Relaxed structures from a DFT study of interstitial H in amorphous Ga-Zn oxide (Ga:Zn = 1:2)

They can include metastable forms and reference structures, such as a clean host or a free molecule. Learned potentials proposed many of the starting structures, and made any amorphous part.

A periodic cell (Ga24HO84Zn48, charge +1), relaxed in r2SCAN:
157
Lattice="12.5407 0 0 0 12.5407 0 0 0 12.5407" pbc="T T T"
Zn 11.182 7.201 0.039
O 6.997 11.543 0.043
O 11.787 0.681 0.083
Zn 2.147 11.066 0.104
Ga 7.263 7.725 0.21
O 0.353 10.359 0.406
O 6.793 3.041 0.461
Zn 0.972 3.918 0.537
Ga 5.609 10.489 0.577
O 8.918 1.257 0.681
O 4.495 1.442 0.914
O 9.603 6.427 0.905
Ga 10.182 4.679 1.004
O 1.88 5.617 1.028
Ga 11.652 11.593 1.014
Zn 2.62 1.084 1.125
O 9.984 10.893 1.064
Zn 7.062 4.798 1.245
Ga 3.202 6.911 1.341
Zn 8.385 11.937 1.314
O 11.899 4.466 1.627
O 12.168 7.385 1.7
Zn 0.677 8.946 1.688
Zn 12.054 1.729 1.778
O 1.393 2.443 1.876
O 2.548 8.448 2.04
O 7.38 7.951 2.053
O 2.422 11.919 2.132
O 8.899 3.929 2.198
Ga 8.903 2.062 2.317
O 5.298 10.039 2.329
O 4.716 6.699 2.371
Zn 5.446 2.087 2.455
Ga 0.246 5.88 2.549
O 12.205 12.343 2.65
O 4.131 3.587 2.74
Zn 9.216 7.345 2.679
Ga 5.733 8.287 2.852
O 7.273 1.737 3.119
O 10.553 1.778 3.117
O 6.617 4.866 3.123
Zn 4.072 11.333 3.063
Ga 2.337 3.369 3.204
O 7.984 11.456 3.254
Ga 4.849 5.141 3.433
O 0.572 9.763 3.478
Ga 1.208 11.511 3.532
O 1.537 4.962 3.566
O 9.993 8.861 3.578
O 5.068 0.334 3.817
Zn 2.401 8.928 3.909
Ga 6.912 0.168 4.049
Ga 8.204 4.563 3.95
O 9.242 6.004 4.115
Ga 9.053 10.252 4.247
Ga 11.225 0.465 4.271
O 12.274 6.671 4.317
Zn 11.768 8.583 4.251
O 2.85 10.772 4.503
O 5.351 8.354 4.633
O 2.499 2.454 4.807
O 10.312 11.492 4.948
O 4.128 5.414 5.052
O 0.392 12.421 5.051
Zn 4.093 1.221 5.239
Zn 1.377 5.967 5.218
Zn 10.727 6.004 5.329
O 8.166 3.463 5.435
O 2.26 7.76 5.452
Zn 4.229 7.215 5.685
O 7.336 0.607 5.8
O 8.178 9.757 5.789
Zn 1.287 1.369 5.889
O 5.077 2.719 5.947
O 10.707 1.358 5.978
Zn 3.473 3.866 5.99
Zn 6.297 9.295 6.005
O 11.463 4.36 6.102
Zn 9.245 0.105 6.22
Ga 6.838 2.406 6.234
Zn 9.974 3.135 6.167
O 12.262 9.194 6.174
Zn 11.931 11.082 6.233
Zn 3.448 11.063 6.311
O 2.939 0.426 6.65
O 1.842 4.822 6.799
O 5.374 10.854 6.845
Ga 1.418 8.639 6.86
O 10.038 6.816 6.998
Zn 8.672 8.26 7.066
Ga 0.224 3.978 7.346
O 0.594 2.182 7.477
O 6.813 8.12 7.526
O 2.319 10.043 7.545
O 4.043 7.101 7.574
Zn 11.361 8.113 7.595
Zn 7.034 11.6 7.571
O 8.802 12.072 7.947
Zn 11.439 1.288 8.02
O 11.56 11.791 7.98
O 6.804 2.191 8.089
O 9.586 3.266 8.122
O 0.641 7.446 8.065
Zn 2.672 6.024 8.17
Zn 10.04 5.228 8.297
Ga 2.633 0.78 8.441
O 9.938 9.188 8.494
Ga 5.515 7.449 8.61
Zn 4.891 10.599 8.75
H 0.316 12.209 8.734
Ga 10.049 11.041 8.826
O 11.923 4.629 8.92
O 3.317 2.39 8.98
Zn 5.207 2.212 9.11
Ga 8.267 2.583 9.158
O 3.685 11.99 9.293
O 1.149 12.45 9.256
Zn 2.119 10.658 9.365
Zn 0.275 6.204 9.549
O 6.665 11.146 9.549
O 5.903 6.087 9.722
O 4.98 8.912 9.677
O 9.342 6.166 9.808
O 2.168 5.399 9.853
O 11.465 1.608 9.955
Zn 9.67 7.979 10.079
Zn 2.575 3.556 10.389
Zn 7.651 5.584 10.409
Zn 11.504 3.469 10.54
O 7.591 3.669 10.476
O 8.524 1.312 10.559
Zn 6.738 9.509 10.558
O 9.949 11.362 10.606
O 5.502 1.269 10.812
Zn 7.11 12.507 10.846
O 2.017 9.568 10.893
Zn 0.576 1.128 11.07
Zn 4.008 0.022 11.164
Zn 10.309 0.612 11.215
O 0.854 3.185 11.334
O 0.193 6.892 11.321
Zn 3.876 8.885 11.326
Zn 0.279 8.967 11.25
Zn 4.968 5.704 11.355
O 8.256 8.63 11.416
O 10.953 8.723 11.368
O 4.208 3.912 11.483
Zn 1.943 6.199 11.628
O 2.194 0.403 11.873
Ga 8.35 2.666 11.94
Zn 9.626 10.02 11.949
O 10.039 3.624 12.021
O 3.655 7.05 12.063
Ga 5.211 2.55 12.163
O 4.064 10.86 12.187
O 6.809 5.991 12.328
O 5.811 8.83 12.313

A periodic cell (Ga24HO84Zn48, charge +1), relaxed in HSE06:
157
Lattice="12.5407 0 0 0 12.5407 0 0 0 12.5407" pbc="T T T"
O 11.788 0.665 0.084
Zn 11.192 7.202 0.053
Zn 2.14 11.071 0.088
O 6.989 11.544 0.054
Ga 7.25 7.738 0.207
O 0.354 10.35 0.414
O 6.801 3.049 0.456
Zn 0.977 3.917 0.552
Ga 5.603 10.492 0.58
O 8.91 1.262 0.692
O 4.496 1.464 0.92
O 9.62 6.416 0.923
Ga 10.183 4.672 1.018
O 1.908 5.603 1.009
Ga 11.651 11.581 1.015
Zn 2.626 1.08 1.128
O 9.982 10.899 1.051
Zn 7.067 4.802 1.239
Ga 3.205 6.906 1.337
Zn 8.384 11.936 1.319
O 11.899 4.473 1.632
O 12.202 7.38 1.695
Zn 0.702 8.945 1.699
Zn 12.06 1.701 1.783
O 1.394 2.44 1.885
O 7.364 7.956 2.047
O 2.561 8.433 2.054
O 2.419 11.923 2.138
O 8.906 3.927 2.215
Ga 8.905 2.065 2.322
O 5.289 10.04 2.326
O 4.716 6.698 2.368
Zn 5.445 2.089 2.465
Ga 0.231 5.878 2.56
O 12.198 12.328 2.65
Zn 9.192 7.346 2.687
O 4.125 3.59 2.752
Ga 5.721 8.291 2.852
O 7.277 1.737 3.12
O 10.554 1.762 3.112
O 6.612 4.861 3.116
Zn 4.072 11.344 3.071
Ga 2.333 3.375 3.205
O 7.982 11.464 3.267
Ga 4.849 5.145 3.425
O 0.58 9.763 3.483
Ga 1.207 11.51 3.53
O 1.536 4.969 3.555
O 9.99 8.868 3.566
O 5.074 0.341 3.827
Zn 2.408 8.934 3.917
Ga 8.188 4.563 3.954
Ga 6.915 0.18 4.057
O 9.211 6.007 4.123
Zn 11.766 8.584 4.239
Ga 9.052 10.251 4.243
Ga 11.219 0.458 4.271
O 12.257 6.665 4.313
O 2.849 10.779 4.503
O 5.342 8.354 4.629
O 2.498 2.462 4.806
O 10.311 11.488 4.943
O 4.136 5.413 5.043
O 0.39 12.428 5.038
Zn 4.096 1.237 5.247
Zn 1.37 5.972 5.208
Zn 10.707 5.993 5.321
O 8.155 3.466 5.437
O 2.256 7.758 5.457
Zn 4.228 7.207 5.687
O 7.335 0.62 5.803
O 8.18 9.736 5.77
Zn 1.291 1.37 5.888
O 10.695 1.349 5.971
O 5.079 2.725 5.965
Zn 3.473 3.874 5.977
Zn 6.301 9.29 6.001
O 11.446 4.358 6.101
Zn 9.239 0.096 6.215
Ga 6.837 2.414 6.247
Zn 9.966 3.123 6.173
O 12.265 9.197 6.169
Zn 11.93 11.086 6.225
Zn 3.446 11.062 6.314
O 2.941 0.427 6.652
O 1.826 4.827 6.792
O 5.377 10.849 6.848
Ga 1.412 8.637 6.858
O 10.04 6.817 6.99
Zn 8.666 8.25 7.061
Ga 0.21 3.985 7.336
O 0.577 2.195 7.457
O 6.808 8.107 7.517
O 2.321 10.031 7.542
O 4.049 7.086 7.575
Zn 11.358 8.115 7.578
Zn 7.029 11.605 7.591
O 8.809 12.045 7.935
Zn 11.455 1.276 8.021
O 11.567 11.784 7.978
O 6.804 2.203 8.099
O 9.572 3.272 8.123
O 0.639 7.454 8.066
Zn 2.659 6.023 8.157
Zn 10.036 5.232 8.296
Ga 2.651 0.77 8.441
O 9.943 9.181 8.492
Ga 5.517 7.439 8.604
Zn 4.896 10.588 8.748
H 0.329 12.212 8.727
Ga 10.058 11.03 8.816
O 11.924 4.634 8.916
O 3.318 2.378 8.985
Zn 5.212 2.235 9.133
Ga 8.266 2.588 9.165
O 1.156 12.456 9.241
O 3.685 11.978 9.291
Zn 2.112 10.66 9.354
Zn 0.287 6.201 9.549
O 6.656 11.156 9.557
O 5.905 6.082 9.713
O 4.987 8.901 9.672
O 9.331 6.175 9.795
O 2.175 5.403 9.85
O 11.471 1.608 9.956
Zn 9.66 7.983 10.086
Zn 2.581 3.56 10.387
Zn 7.65 5.58 10.409
Zn 11.517 3.466 10.539
O 7.603 3.666 10.484
O 8.526 1.316 10.563
Zn 6.728 9.515 10.561
O 9.962 11.354 10.59
O 5.499 1.273 10.822
O 2.011 9.583 10.89
Zn 7.103 12.514 10.861
Zn 0.576 1.137 11.084
Zn 4.006 0.018 11.16
Zn 10.315 0.602 11.198
O 0.86 3.19 11.342
Zn 4.971 5.71 11.35
O 0.205 6.901 11.317
Zn 3.874 8.892 11.318
Zn 0.279 8.96 11.257
O 8.246 8.637 11.418
O 10.949 8.711 11.375
O 4.228 3.908 11.467
Zn 1.952 6.204 11.624
O 2.197 0.405 11.875
Ga 8.361 2.664 11.945
Zn 9.634 10.02 11.938
O 10.04 3.624 12.035
O 3.66 7.06 12.064
Ga 5.219 2.555 12.169
O 4.065 10.863 12.189
O 6.812 6.005 12.33
O 5.808 8.843 12.311

A periodic cell (Ga24HO84Zn48, charge -1), relaxed in r2SCAN:
157
Lattice="12.5407 0 0 0 12.5407 0 0 0 12.5407" pbc="T T T"
O 6.961 11.534 0.049
O 11.855 0.75 0.089
Ga 7.377 7.705 0.216
O 6.838 3.04 0.448
Zn 0.881 4.148 0.381
O 0.446 10.49 0.358
Zn 2.264 11.177 0.382
Ga 5.592 10.437 0.549
O 8.902 1.22 0.603
O 9.605 6.496 0.897
O 4.531 1.466 1.044
Ga 10.162 4.736 0.987
O 10.067 10.905 1.013
Ga 11.712 11.675 1.013
O 1.816 5.749 1.063
Zn 2.636 1.215 1.169
Zn 7.1 4.794 1.251
Zn 8.414 11.883 1.264
Ga 3.278 6.873 1.361
Zn 0.86 8.914 1.469
O 11.875 4.505 1.642
O 12.2 7.461 1.642
Zn 12.099 1.86 1.731
O 1.404 2.56 1.841
O 7.397 7.958 2.065
O 2.667 8.437 2.068
Ga 8.909 2.07 2.222
O 8.907 3.946 2.191
O 2.508 12.011 2.22
O 5.3 10.039 2.318
O 4.763 6.696 2.448
Ga 0.286 5.946 2.501
Zn 5.461 2.147 2.585
O 12.278 12.376 2.648
O 4.128 3.646 2.739
Zn 9.247 7.371 2.664
O 10.566 1.752 2.949
Ga 5.753 8.297 2.871
O 7.319 1.745 3.102
O 6.626 4.802 3.124
Zn 4.148 11.348 3.143
Ga 2.329 3.429 3.205
O 8.016 11.46 3.233
O 0.647 9.772 3.342
Ga 4.886 5.146 3.504
O 1.551 5.023 3.574
O 10.013 8.883 3.558
Ga 1.245 11.518 3.557
O 5.139 0.346 3.861
Zn 2.416 8.933 3.906
Ga 8.228 4.545 3.954
Ga 6.997 0.195 4.071
O 9.204 6.035 4.096
Zn 11.824 8.652 4.136
Ga 11.216 0.468 4.179
O 12.284 6.737 4.263
Ga 9.072 10.26 4.254
O 2.882 10.772 4.536
O 5.369 8.399 4.655
O 2.525 2.49 4.794
O 10.347 11.473 4.916
O 0.429 12.41 5.048
O 4.155 5.45 5.109
Zn 4.142 1.28 5.242
Zn 1.366 6.032 5.203
Zn 10.715 6.084 5.267
O 8.183 3.475 5.438
O 2.259 7.812 5.491
O 10.649 1.391 5.707
Zn 4.23 7.264 5.7
O 7.372 0.614 5.831
O 5.15 2.816 5.792
O 8.174 9.734 5.765
Zn 1.324 1.363 5.87
Zn 3.485 3.888 6.038
O 11.434 4.432 5.981
O 12.274 9.21 6.136
Zn 6.292 9.338 6.054
Zn 10.031 3.113 6.163
Zn 11.935 11.11 6.206
Zn 9.369 0.145 6.314
Ga 6.862 2.426 6.258
Zn 3.442 11.127 6.353
O 3.03 0.512 6.671
O 1.837 4.899 6.778
Ga 1.404 8.697 6.895
O 5.342 10.855 6.917
O 10.046 6.877 6.958
Zn 8.665 8.289 7.078
Ga 0.179 4.056 7.233
O 0.532 2.291 7.299
O 4.032 7.163 7.589
O 6.81 8.154 7.572
Zn 11.36 8.165 7.579
O 2.256 10.141 7.561
Zn 6.968 11.687 7.615
O 11.52 11.802 7.926
O 9.5 3.383 8.04
O 8.766 12.056 7.964
O 6.776 2.191 8.099
O 0.629 7.503 8.129
Zn 10.042 5.271 8.233
Zn 2.617 6.107 8.164
Zn 12.05 1.084 8.424
Ga 2.889 0.993 8.475
O 9.937 9.212 8.508
Ga 5.512 7.439 8.634
O 3.544 2.655 8.838
O 11.928 4.699 8.793
Zn 4.798 10.54 8.822
Ga 10.067 11.071 8.829
Ga 8.31 2.542 9.083
Zn 1.62 11.143 9.104
O 1.271 0.523 9.236
O 3.574 11.937 9.292
Zn 5.418 2.719 9.464
Zn 0.269 6.223 9.595
O 6.615 11.119 9.573
O 5.928 6.011 9.655
O 9.311 6.188 9.741
O 4.957 8.856 9.753
H 0.34 10.449 9.815
O 2.209 5.564 9.907
O 11.46 1.83 10.104
Zn 9.729 7.967 10.074
Zn 2.662 3.693 10.309
O 7.465 3.596 10.38
Zn 7.683 5.523 10.367
O 8.541 1.301 10.508
Zn 11.661 3.737 10.602
Zn 6.766 9.494 10.585
O 10.058 11.382 10.622
Zn 7.107 12.499 10.838
O 5.496 1.186 10.859
Zn 0.701 1.229 11.103
Zn 0.349 9.465 11.084
Zn 3.985 12.482 11.126
Zn 10.361 0.676 11.227
O 4.473 3.764 11.227
O 1.068 3.181 11.313
Zn 5.08 5.626 11.346
O 11.165 8.59 11.292
O 12.332 5.782 11.43
Zn 3.838 8.695 11.393
O 8.356 8.659 11.43
Zn 1.808 6.529 11.636
O 1.879 8.474 11.576
Ga 8.346 2.663 11.88
Zn 9.848 9.951 11.91
O 2.279 0.405 11.976
O 9.94 3.691 12.02
Ga 5.262 2.435 12.235
O 3.846 6.817 12.155
O 4.006 10.727 12.153
O 6.929 5.968 12.302
O 5.89 8.785 12.315
Zn 11.307 7.076 12.501

A periodic cell (Ga24HO84Zn48, charge -1), relaxed in HSE06:
157
Lattice="12.5407 0 0 0 12.5407 0 0 0 12.5407" pbc="T T T"
O 11.853 0.731 0.084
O 6.954 11.533 0.057
Ga 7.348 7.725 0.212
Zn 0.891 4.149 0.398
O 0.451 10.488 0.364
Zn 2.26 11.197 0.381
O 6.847 3.048 0.45
O 8.89 1.224 0.628
Ga 5.581 10.447 0.551
O 9.624 6.474 0.921
O 4.539 1.495 1.035
Ga 10.177 4.724 1.015
O 10.06 10.91 1.001
Ga 11.707 11.662 1.009
O 1.834 5.748 1.063
Zn 2.65 1.224 1.166
Zn 7.121 4.8 1.247
Zn 8.408 11.886 1.273
Ga 3.282 6.881 1.356
Zn 0.872 8.915 1.476
O 12.223 7.458 1.643
Zn 12.111 1.825 1.733
O 11.889 4.511 1.656
O 1.409 2.559 1.851
O 7.381 7.971 2.055
O 2.675 8.436 2.072
Ga 8.915 2.074 2.239
O 8.916 3.944 2.216
O 2.504 12.022 2.221
O 5.291 10.046 2.315
O 4.761 6.704 2.447
Ga 0.293 5.947 2.503
Zn 5.472 2.154 2.576
O 12.268 12.364 2.642
Zn 9.224 7.37 2.67
O 4.129 3.649 2.751
O 10.573 1.743 2.949
Ga 5.743 8.307 2.871
O 7.325 1.752 3.114
O 6.625 4.811 3.116
Zn 4.147 11.364 3.147
Ga 2.331 3.437 3.206
O 8.01 11.473 3.25
O 0.651 9.775 3.344
Ga 4.888 5.154 3.491
O 10.009 8.892 3.538
Ga 1.241 11.52 3.548
O 1.561 5.032 3.569
O 5.143 0.358 3.868
Zn 2.418 8.945 3.908
Ga 8.211 4.551 3.964
Ga 6.996 0.211 4.083
O 9.179 6.04 4.108
Zn 11.82 8.646 4.116
Ga 11.21 0.464 4.181
Ga 9.07 10.259 4.246
O 12.275 6.73 4.26
O 2.878 10.784 4.531
O 5.361 8.402 4.651
O 2.527 2.499 4.792
O 10.344 11.469 4.908
O 0.423 12.419 5.031
O 4.173 5.449 5.099
Zn 4.145 1.296 5.25
Zn 1.36 6.037 5.199
Zn 10.707 6.065 5.259
O 8.17 3.485 5.445
O 2.26 7.813 5.488
O 10.625 1.382 5.7
Zn 4.232 7.255 5.699
O 8.179 9.709 5.744
O 7.363 0.63 5.839
O 5.148 2.816 5.832
Zn 1.328 1.365 5.86
Zn 3.485 3.901 6.025
O 11.427 4.42 5.983
Zn 6.301 9.331 6.049
O 12.278 9.211 6.129
Zn 10.023 3.104 6.169
Zn 11.931 11.11 6.191
Zn 9.353 0.129 6.305
Ga 6.861 2.438 6.278
Zn 3.441 11.125 6.35
O 3.027 0.51 6.667
O 1.826 4.9 6.773
Ga 1.399 8.696 6.884
O 5.343 10.845 6.916
O 10.054 6.87 6.95
Zn 8.667 8.273 7.068
Ga 0.175 4.05 7.227
O 0.525 2.287 7.285
O 4.041 7.144 7.588
O 6.812 8.14 7.561
Zn 11.365 8.159 7.561
O 2.256 10.132 7.551
Zn 6.96 11.682 7.638
O 11.519 11.794 7.915
O 8.768 12.016 7.949
O 9.488 3.382 8.043
O 6.78 2.214 8.118
O 0.64 7.499 8.119
Zn 10.042 5.268 8.233
Zn 2.595 6.124 8.154
Zn 12.055 1.077 8.421
Ga 2.876 0.979 8.469
O 9.946 9.198 8.503
Ga 5.517 7.432 8.625
O 3.521 2.632 8.848
O 11.931 4.688 8.787
Zn 4.79 10.535 8.816
Ga 10.076 11.053 8.816
Ga 8.309 2.561 9.107
Zn 1.611 11.134 9.089
O 1.268 0.511 9.234
O 3.57 11.935 9.286
Zn 5.389 2.693 9.45
Zn 0.276 6.201 9.592
O 6.597 11.133 9.582
O 5.946 6.021 9.655
O 9.319 6.194 9.736
O 4.962 8.849 9.741
H 0.334 10.431 9.812
O 2.212 5.568 9.902
O 11.468 1.827 10.101
Zn 9.719 7.973 10.079
Zn 2.662 3.699 10.31
O 7.509 3.608 10.415
Zn 7.695 5.533 10.378
O 8.544 1.305 10.519
Zn 11.676 3.732 10.607
Zn 6.75 9.5 10.581
O 10.067 11.37 10.604
O 5.494 1.192 10.862
Zn 7.103 12.507 10.852
Zn 0.702 1.233 11.103
Zn 0.337 9.45 11.1
Zn 3.98 12.483 11.118
Zn 10.371 0.662 11.203
O 4.486 3.765 11.213
O 1.07 3.185 11.324
Zn 5.086 5.631 11.336
O 11.15 8.584 11.307
O 12.347 5.789 11.433
Zn 3.839 8.696 11.387
O 8.336 8.665 11.429
Zn 1.813 6.529 11.639
O 1.884 8.472 11.56
Ga 8.367 2.662 11.899
Zn 9.838 9.952 11.904
O 2.284 0.417 11.977
O 9.962 3.676 12.056
Ga 5.279 2.45 12.226
O 3.855 6.819 12.157
O 4.004 10.739 12.155
O 6.931 5.986 12.308
O 5.874 8.803 12.311
Zn 11.31 7.068 12.512

A periodic cell (Ga24O84Zn48), relaxed in r2SCAN:
156
Lattice="12.5407 0 0 0 12.5407 0 0 0 12.5407" pbc="T T T"
Zn 11.26 7.078 0.023
O 11.8 0.784 0.144
Zn 0.818 4.564 0.059
O 6.973 11.486 0.05
Ga 7.317 7.665 0.197
O 6.78 3.03 0.44
O 0.4 10.421 0.423
Zn 2.243 11.097 0.422
O 8.854 1.199 0.597
Ga 5.597 10.422 0.585
O 9.567 6.431 0.849
Ga 10.089 4.664 0.927
O 10.054 10.914 1.012
O 4.503 1.376 1.082
Ga 11.694 11.71 1.054
Zn 2.603 1.122 1.234
Zn 7.029 4.771 1.249
O 1.819 5.643 1.329
Ga 3.137 6.915 1.344
Zn 8.395 11.865 1.289
O 11.836 4.396 1.497
Zn 12.036 2.118 1.67
O 12.125 7.345 1.725
Zn 0.635 8.908 1.701
O 1.381 2.386 1.936
O 7.372 7.889 2.044
O 2.549 8.511 2.009
Ga 8.876 2.026 2.233
O 8.855 3.902 2.159
O 5.303 9.991 2.339
O 2.489 11.892 2.256
O 4.667 6.697 2.388
Zn 5.397 2.07 2.634
Ga 0.252 5.795 2.557
Zn 9.222 7.304 2.649
O 12.262 12.264 2.708
O 4.087 3.59 2.751
O 10.549 1.72 2.932
Ga 5.735 8.237 2.857
O 7.285 1.694 3.114
O 6.581 4.834 3.128
Ga 2.281 3.33 3.203
Zn 4.133 11.276 3.176
O 8.011 11.411 3.233
Ga 4.811 5.133 3.436
O 9.989 8.827 3.534
O 0.59 9.711 3.499
Ga 1.232 11.461 3.608
O 1.271 4.729 3.735
O 5.125 0.277 3.896
Ga 8.179 4.504 3.944
Zn 2.404 8.884 3.912
Ga 6.977 0.129 4.069
O 9.205 5.961 4.07
Ga 11.239 0.441 4.153
Zn 11.751 8.548 4.237
Ga 9.067 10.207 4.245
O 12.257 6.662 4.308
O 5.381 8.326 4.646
O 2.884 10.697 4.582
O 2.558 2.392 4.812
O 10.351 11.423 4.908
O 4.036 5.418 5.035
O 0.431 12.353 5.101
Zn 1.355 5.938 5.215
Zn 4.139 1.195 5.296
Zn 10.684 5.999 5.281
O 8.171 3.414 5.424
O 2.238 7.727 5.472
O 10.691 1.33 5.72
Zn 4.231 7.211 5.682
O 7.397 0.537 5.826
O 5.151 2.755 5.812
O 8.181 9.699 5.769
Zn 1.335 1.318 5.885
Zn 3.466 3.819 5.965
Zn 6.291 9.302 6.041
O 11.368 4.381 6.083
Zn 9.354 0.09 6.232
Ga 6.861 2.353 6.246
Zn 10.001 3.03 6.174
O 12.216 9.117 6.175
Zn 11.905 11.023 6.157
Zn 3.47 11.06 6.387
O 3.007 0.438 6.721
O 1.811 4.789 6.796
Ga 1.363 8.571 6.879
O 5.39 10.841 6.894
O 9.986 6.793 6.967
Zn 8.646 8.233 7.056
O 0.519 2.208 7.337
Ga 0.15 3.972 7.269
O 6.798 8.063 7.522
O 2.196 10.043 7.545
O 4.021 7.139 7.568
Zn 11.319 8.051 7.603
Zn 7.055 11.707 7.626
O 8.928 11.992 7.937
O 6.783 1.993 8.074
O 9.473 3.297 8.066
Zn 2.685 5.975 8.094
O 0.574 7.382 8.095
O 11.8 11.507 8.065
Zn 9.969 5.203 8.228
Zn 12.071 0.976 8.419
Ga 2.937 0.933 8.53
O 9.918 9.117 8.537
Ga 5.501 7.415 8.619
Zn 1.267 11.19 8.675
Zn 4.865 10.577 8.802
O 3.55 2.608 8.944
O 11.854 4.578 8.859
Ga 10.135 10.961 8.852
Ga 8.277 2.437 9.078
O 1.294 0.423 9.297
O 3.749 12.002 9.294
Zn 5.443 2.586 9.449
O 6.712 11.13 9.547
Zn 0.265 6.073 9.55
O 5.814 5.996 9.695
O 5.042 8.883 9.7
O 2.233 5.512 9.84
O 9.24 6.085 9.775
O 11.405 1.594 10.083
Zn 9.65 7.874 10.084
O 7.326 3.504 10.314
Zn 7.566 5.447 10.349
Zn 2.613 3.646 10.374
O 8.501 1.239 10.527
Zn 11.467 3.466 10.487
Zn 6.798 9.501 10.567
O 10.191 11.293 10.635
O 5.443 1.214 10.931
O 1.958 8.847 10.88
Zn 7.004 12.498 10.879
Zn 0.656 1.198 11.187
Zn 1.944 6.909 11.217
Zn 3.909 12.477 11.15
Zn 10.28 0.582 11.314
O 0.882 3.216 11.256
O 11.064 8.573 11.322
Zn 3.909 8.878 11.319
Zn 0.237 9.286 11.311
Zn 4.937 5.659 11.391
O 8.33 8.616 11.434
O 4.263 3.834 11.487
O 0.096 6.155 11.488
Ga 8.245 2.609 11.866
O 9.867 3.642 11.924
Zn 9.753 9.938 11.947
O 2.212 0.348 12.023
O 3.678 6.987 12.112
O 4.013 10.742 12.202
Ga 5.149 2.458 12.306
O 6.823 5.94 12.293
O 5.869 8.787 12.298

A periodic cell (Ga24HO84Zn48, charge +1), relaxed in r2SCAN:
157
Lattice="12.5407 0 0 0 12.5407 0 0 0 12.5407" pbc="T T T"
O 11.835 0.591 0.048
Zn 11.205 7.24 0.011
Zn 2.149 11.021 0.101
O 6.961 11.496 0.108
O 6.828 3.044 0.347
Ga 7.354 7.603 0.301
O 0.376 10.277 0.408
O 8.912 1.221 0.511
Zn 0.963 3.933 0.522
Ga 5.607 10.394 0.626
O 9.561 6.49 0.829
Ga 10.112 4.722 0.88
O 4.494 1.447 1.002
O 1.91 5.602 1.037
O 10.023 10.858 1.035
Ga 11.7 11.531 1.01
Zn 2.628 1.057 1.175
Zn 7.022 4.739 1.248
Zn 8.427 11.897 1.275
Ga 3.202 6.925 1.357
O 11.837 4.515 1.501
Zn 12.079 1.683 1.691
O 12.139 7.387 1.693
Zn 0.69 8.922 1.747
O 1.379 2.441 1.848
Ga 8.894 2.071 2.139
O 8.878 3.95 2.104
O 7.385 7.873 2.138
O 2.543 8.417 2.133
O 2.461 11.879 2.135
O 4.734 6.694 2.361
O 5.315 10.02 2.385
Ga 0.164 5.868 2.546
Zn 5.382 2.117 2.564
O 12.242 12.312 2.627
O 4.091 3.634 2.726
Zn 9.266 7.37 2.664
O 10.533 1.723 2.901
Ga 5.733 8.267 2.9
O 7.281 1.755 2.967
O 6.593 4.811 3.126
Zn 4.11 11.335 3.107
Ga 2.301 3.377 3.186
O 8.029 11.462 3.197
Ga 4.836 5.159 3.454
O 10.038 8.9 3.497
O 0.592 9.768 3.537
Ga 1.253 11.513 3.53
O 1.418 4.916 3.566
O 5.104 0.362 3.802
Ga 6.977 0.209 3.938
Ga 8.234 4.577 3.886
O 9.283 6.006 4.049
Zn 2.417 8.94 4
Ga 11.186 0.458 4.147
Ga 9.078 10.257 4.214
O 12.246 6.677 4.306
Zn 11.757 8.581 4.262
O 2.886 10.792 4.539
O 5.275 8.406 4.667
O 2.512 2.461 4.782
O 10.374 11.445 4.902
O 4.019 5.491 5.022
O 0.454 12.446 5.005
Zn 4.147 1.272 5.232
Zn 1.373 5.993 5.186
Zn 10.693 6.058 5.346
O 8.203 3.551 5.401
O 7.365 0.753 5.632
O 2.183 7.784 5.555
O 10.706 1.376 5.704
Zn 4.183 7.267 5.735
O 8.151 9.659 5.667
O 5.114 2.869 5.753
Zn 1.337 1.359 5.901
Zn 3.431 3.893 5.943
Zn 6.263 9.44 5.98
Zn 12.086 11.031 6.022
Ga 6.851 2.512 6.11
O 11.381 4.429 6.148
Zn 10.006 3.061 6.154
O 12.162 9.155 6.202
Zn 3.398 11.112 6.376
Zn 9.667 12.536 6.479
O 3.058 0.516 6.68
O 1.803 4.865 6.797
O 5.379 11.011 6.845
O 9.975 6.868 7.002
Zn 8.533 8.201 6.981
Ga 1.312 8.641 6.968
Zn 6.753 12.337 7.221
Ga 0.167 4.019 7.331
O 0.637 2.274 7.406
O 6.676 8.148 7.451
O 2.169 10.137 7.521
O 3.964 7.135 7.621
Zn 11.154 8.274 7.682
O 11.442 11.858 7.692
O 6.734 1.943 7.939
O 8.536 12.171 7.883
O 9.464 3.313 8.039
Zn 9.987 5.223 8.236
Zn 2.776 5.869 8.195
O 0.408 7.69 8.281
Zn 12.213 0.972 8.423
H 11.335 11.247 8.433
Ga 2.938 0.882 8.504
Ga 5.464 7.476 8.614
O 9.535 9.197 8.55
Zn 5.199 10.642 8.759
O 11.882 4.646 8.926
Ga 8.239 2.413 8.973
O 3.57 2.534 8.987
Ga 8.847 10.861 9.1
O 1.353 0.223 9.241
Zn 2.064 10.893 9.31
O 3.876 11.951 9.285
Zn 5.47 2.604 9.414
Zn 0.275 6.217 9.526
O 5.798 6.082 9.711
O 5.018 8.956 9.705
O 7.02 10.934 9.708
O 9.213 6.076 9.767
O 2.149 5.374 9.859
O 11.481 1.581 10.077
Zn 9.579 7.868 10.094
O 7.263 3.506 10.184
Zn 7.534 5.449 10.317
Zn 2.607 3.531 10.389
O 8.504 1.284 10.454
Zn 11.504 3.459 10.497
O 9.798 11.332 10.579
Zn 6.696 9.319 10.743
O 1.988 9.681 10.788
O 5.524 1.209 10.895
Zn 7.086 12.494 10.981
Zn 0.677 1.113 11.102
Zn 0.31 8.924 11.114
Zn 10.287 0.55 11.233
O 10.972 8.686 11.23
Zn 4.033 12.491 11.182
O 0.885 3.177 11.324
O 0.215 6.876 11.331
Zn 3.785 8.917 11.26
Zn 4.944 5.736 11.415
O 4.258 3.891 11.481
O 8.306 8.545 11.517
Zn 1.942 6.161 11.644
Ga 8.285 2.645 11.779
O 2.265 0.357 11.933
O 9.891 3.693 11.873
Zn 9.696 9.955 11.941
O 3.619 7.1 12.059
Ga 5.186 2.503 12.234
O 4.083 10.765 12.195
O 6.81 5.917 12.304
O 5.849 8.707 12.436
